Relaxed point defects in AgAl2LiZn3MgO8 (P2)

Each is one defect in a periodic cell, named by the atoms that it adds and removes. Nearby atoms may have rearranged, and its site needn't be the most stable one. Unless it was free, the lattice is the bulk crystal's, which may come from another functional.

Li in place of one Mg atom (Ag10Al20Li11Mg9O80Zn30, charge -1), relaxed in r2SCAN:
160
Lattice="-4.6813 -8.4773 9.3509 -4.6813 8.4773 9.3509 -9.3529 -8.4773 -4.6911" pbc="T T T"
Zn -9.353 -6.281 -2.348
O -10.75 -9.627 -1.386
O -7.979 -7.351 -1.385
O -10.41 -5.217 -1.051
O -5.733 -5.213 -1.047
O -3.632 -3.261 -1.033
Mg -11.696 -10.667 -0.002
Ag -9.363 -8.497 0.012
Zn -7.024 -6.288 -0.008
Al -9.358 -4.248 -0.004
Al -4.679 -4.245 -0.006
Mg -2.345 -2.191 -0.004
O -10.416 -3.27 1.026
O -5.735 -3.268 1.027
O -8.318 -5.224 1.05
O -10.757 -7.334 1.376
O -3.282 -1.153 1.385
Zn -9.384 -10.675 2.349
Al -11.705 -8.496 2.34
Al -7.028 -8.481 2.342
Zn -9.365 -6.311 2.344
Li -11.698 -4.27 2.329
Li -7.022 -4.266 2.331
Zn -9.356 -2.209 2.325
Zn -4.682 -2.213 2.336
Al -7.021 -0.008 2.325
Al -2.341 -0.008 2.346
Li -11.706 -12.681 2.375
O -10.75 -9.628 3.256
O -7.984 -7.352 3.31
O -12.666 -7.332 3.275
O -10.755 -1.153 3.284
O -6.082 -1.153 3.286
O -3.3 1.138 3.291
O -12.989 -11.775 3.593
O -10.409 -5.212 3.626
O -5.732 -5.216 3.627
O -12.986 -3.265 3.628
O -8.307 -3.265 3.638
O -3.628 -3.269 3.643
Al -14.012 -12.702 4.657
Li -11.698 -10.683 4.666
Ag -13.985 -8.605 4.664
Ag -9.411 -8.613 4.665
Zn -11.697 -6.317 4.665
Zn -7.023 -6.301 4.676
Al -9.358 -4.245 4.67
Al -4.683 -4.246 4.677
Mg -11.697 -2.192 4.665
Mg -7.016 -2.191 4.675
Ag -14.029 -0.015 4.667
Ag -9.365 -0.015 4.664
Ag -4.697 -0.02 4.669
Zn -7.035 2.194 4.663
Zn -2.35 2.182 4.686
O -12.995 -13.703 5.713
O -10.407 -11.773 5.738
O -12.986 -5.213 5.704
O -8.305 -5.206 5.721
O -3.628 -5.213 5.718
O -10.408 -3.265 5.703
O -5.73 -3.261 5.703
O -3.641 3.271 5.724
O -12.64 -1.154 6.047
O -7.972 -1.145 6.043
O -3.302 -1.133 6.037
O -12.646 -9.627 6.073
O -7.949 -9.612 6.057
O -10.728 -7.333 6.053
O -6.05 -7.335 6.063
O -10.748 1.132 6.052
O -6.078 1.145 6.052
Li -11.688 -12.679 6.954
Zn -14.01 -10.675 6.98
Zn -9.387 -10.688 6.974
Al -11.69 -8.495 6.989
Al -7.01 -8.475 7.016
Zn -14.03 -6.309 6.986
Zn -9.356 -6.293 7.007
Zn -4.672 -6.268 7.026
Li -11.697 -4.27 7.001
Li -7.007 -4.257 7.015
Zn -14.04 -2.208 7.007
Zn -9.357 -2.204 7.013
Zn -4.655 -2.213 7.047
Al -11.7 -0.007 7.009
Al -7.031 0.001 7.006
Zn -9.37 2.209 6.996
Zn -4.688 2.184 7.015
Li -7.035 4.221 7.006
O -15.439 -9.627 7.956
O -10.742 -9.61 7.984
O -12.638 -7.333 7.952
O -7.965 -7.332 7.969
O -10.756 -1.151 7.97
O -6.092 -1.136 7.965
O -7.991 1.142 7.958
O -12.991 -11.751 8.321
O -15.077 -5.222 8.281
O -10.401 -5.205 8.298
O -5.733 -5.213 8.314
O -12.98 -3.27 8.305
O -8.304 -3.262 8.318
O -5.738 3.272 8.3
Mg -11.701 -10.666 9.332
Ag -14.032 -8.494 9.316
Zn -16.372 -6.287 9.338
Zn -11.693 -6.295 9.335
Al -14.037 -4.248 9.335
Mg -11.703 -2.191 9.349
Zn -7.022 2.178 9.345
Ag -9.346 -8.497 9.351
Zn -7.008 -6.283 9.359
Al -9.355 -4.24 9.35
Mg -7.007 -2.188 9.352
Ag -9.365 -0.012 9.351
Al -4.684 4.232 9.351
O -12.985 -5.217 10.382
O -8.311 -5.211 10.4
O -15.086 -3.274 10.361
O -10.411 -3.266 10.382
O -5.738 -3.276 10.39
O -8.312 3.261 10.395
O -5.735 5.212 10.384
O -12.648 -9.625 10.716
O -15.416 -7.35 10.716
O -10.743 -7.339 10.731
O -6.065 -7.348 10.743
O -12.637 -1.151 10.724
O -7.967 -1.145 10.724
O -10.752 1.138 10.735
O -6.06 1.128 10.712
Al -16.376 -8.484 11.673
Zn -14.042 -6.281 11.679
Zn -9.363 -6.287 11.686
Li -11.71 -4.259 11.684
Li -7.013 -4.259 11.688
Zn -9.361 -2.197 11.686
Al -7.014 -0.003 11.679
Zn -9.362 2.188 11.686
Li -7.02 4.212 11.69
O -17.327 -7.345 12.63
O -12.658 -7.347 12.629
O -10.756 -1.146 12.648
O -7.972 1.139 12.637
O -15.082 -5.225 12.969
O -10.413 -5.209 12.973
O -12.986 -3.275 12.982
O -8.311 -3.266 12.991
Zn -16.379 -6.271 14.017
Al -14.064 -4.223 14.025
Al -9.367 -4.239 14.023
Mg -11.716 -2.189 14.02
Mg -7.021 -2.189 14.023
Ag -9.358 -0.013 14.02
O -12.991 -5.213 15.059
O -10.419 -3.261 15.055
O -7.968 -1.15 15.403
Zn -9.366 -2.203 16.361
O -10.752 -1.145 17.33

Li in place of one Zn atom (Ag10Al20Li11Mg10O80Zn29, charge -1), relaxed in r2SCAN:
160
Lattice="-4.6813 -8.4773 9.3509 -4.6813 8.4773 9.3509 -9.3529 -8.4773 -4.6911" pbc="T T T"
Li -9.355 -6.275 -2.349
O -10.764 -9.629 -1.384
O -7.951 -7.331 -1.398
O -10.424 -5.178 -1.061
O -5.717 -5.195 -1.051
O -3.618 -3.249 -1.03
Ag -9.347 -8.408 -0.069
Zn -11.653 -6.27 -0.051
Zn -7.044 -6.293 -0.04
Al -9.367 -4.251 -0.03
Al -4.673 -4.231 -0.003
Mg -2.327 -2.166 0.003
O -8.301 -5.193 1.041
O -10.4 -3.252 1.026
O -5.726 -3.256 1.031
O -10.745 -7.346 1.377
O -3.287 -1.151 1.387
Li -11.702 -12.738 2.338
Zn -9.362 -10.666 2.328
Al -11.701 -8.478 2.332
Al -7.03 -8.474 2.323
Zn -9.356 -6.281 2.304
Li -11.69 -4.259 2.312
Li -7.019 -4.259 2.323
Zn -9.349 -2.203 2.319
Zn -4.674 -2.195 2.341
Al -2.334 0.013 2.337
O -10.76 -9.621 3.296
O -12.657 -7.333 3.285
O -7.982 -7.335 3.286
O -10.749 -1.145 3.276
O -6.079 -1.142 3.294
O -3.318 1.126 3.306
O -12.992 -11.731 3.622
O -10.404 -5.21 3.613
O -5.732 -5.207 3.625
O -12.979 -3.261 3.626
O -8.302 -3.261 3.636
O -3.631 -3.266 3.65
Ag -14.046 -16.883 4.714
Al -14.025 -12.73 4.679
Mg -11.707 -10.675 4.671
Ag -9.356 -8.499 4.67
Zn -11.692 -6.283 4.662
Zn -7.021 -6.292 4.669
Al -9.356 -4.242 4.662
Al -4.684 -4.242 4.679
Mg -11.693 -2.178 4.66
Mg -7.02 -2.184 4.671
Mg -2.347 -2.18 4.683
Ag -9.352 -0.019 4.652
Ag -4.687 -0.02 4.688
Zn -7.019 2.203 4.67
O -12.967 -13.656 5.71
O -10.402 -11.731 5.702
O -12.985 -5.205 5.709
O -8.309 -5.208 5.714
O -3.636 -5.211 5.727
O -10.409 -3.265 5.691
O -5.738 -3.262 5.706
O -3.633 3.268 5.715
O -12.639 -9.615 6.046
O -12.631 -1.149 6.035
O -7.96 -1.141 6.047
O -10.721 1.127 6.035
O -7.958 -9.616 6.053
O -10.74 -7.332 6.05
O -6.058 -7.334 6.053
O -3.29 -1.145 6.065
O -6.072 1.15 6.059
Li -11.74 -12.776 6.994
Zn -14.037 -10.695 7
Zn -9.359 -10.675 7.01
Al -11.696 -8.474 7.005
Al -7.009 -8.475 7.016
Zn -14.037 -6.28 7
Zn -9.353 -6.284 7.012
Zn -4.684 -6.282 7.036
Li -7.021 -4.26 7.016
Li -11.701 -4.246 7.002
Zn -14.037 -2.168 7.002
Zn -9.365 -2.195 7
Zn -4.691 -2.203 7.023
Al -11.706 0.015 7.004
Al -7.028 0.007 7.011
Zn -9.375 2.195 7.006
Zn -4.677 2.199 7.004
Li -7.02 4.227 7.012
O -15.434 -9.614 7.953
O -10.752 -9.612 7.97
O -12.651 -7.329 7.957
O -7.97 -7.33 7.959
O -10.753 -1.151 7.953
O -6.085 -1.134 7.972
O -7.981 1.148 7.968
O -12.988 -11.722 8.316
O -15.088 -5.205 8.291
O -10.413 -5.202 8.29
O -5.738 -5.194 8.299
O -12.993 -3.257 8.307
O -8.313 -3.257 8.309
O -5.728 3.273 8.302
Mg -16.367 -10.674 9.327
Mg -11.7 -10.665 9.343
Ag -14.034 -8.498 9.334
Ag -9.34 -8.493 9.348
Zn -11.696 -6.279 9.345
Al -14.04 -4.235 9.341
Al -9.365 -4.233 9.343
Mg -11.711 -2.167 9.338
Mg -7.022 -2.188 9.348
Ag -9.38 -0.014 9.342
Zn -7.024 2.2 9.346
Zn -6.993 -6.295 9.38
Ag -4.686 -0.02 9.356
Al -4.68 4.244 9.351
O -12.992 -5.206 10.39
O -8.321 -5.197 10.391
O -15.094 -3.262 10.376
O -10.42 -3.25 10.37
O -5.733 -3.246 10.374
O -8.307 3.277 10.401
O -5.727 5.222 10.385
O -12.636 -9.611 10.719
O -15.416 -7.333 10.715
O -10.739 -7.331 10.724
O -6.088 -7.334 10.74
O -12.664 -1.133 10.715
O -7.969 -1.133 10.72
O -10.75 1.149 10.732
O -6.069 1.149 10.733
Al -16.372 -8.477 11.668
Al -11.693 -8.471 11.68
Zn -14.044 -6.279 11.688
Zn -9.346 -6.282 11.685
Li -11.7 -4.252 11.678
Li -6.978 -4.3 11.696
Zn -9.361 -2.198 11.68
Al -7.025 0.004 11.685
Zn -9.368 2.194 11.679
Li -7.019 4.232 11.69
O -17.327 -7.345 12.622
O -12.647 -7.328 12.633
O -10.762 -1.139 12.636
O -7.98 1.146 12.64
O -15.087 -5.209 12.976
O -10.411 -5.201 12.97
O -12.989 -3.257 12.985
O -8.317 -3.254 12.988
Al -14.04 -4.236 14.019
Al -9.36 -4.236 14.022
Mg -11.7 -2.181 14.02
Ag -9.364 -0.023 14.019
Zn -7.029 2.193 14.029
Zn -16.419 -6.27 14.051
O -12.99 -5.201 15.072
O -10.412 -3.256 15.056
O -7.96 -1.143 15.394
Zn -9.357 -2.189 16.362
O -10.738 -1.134 17.325
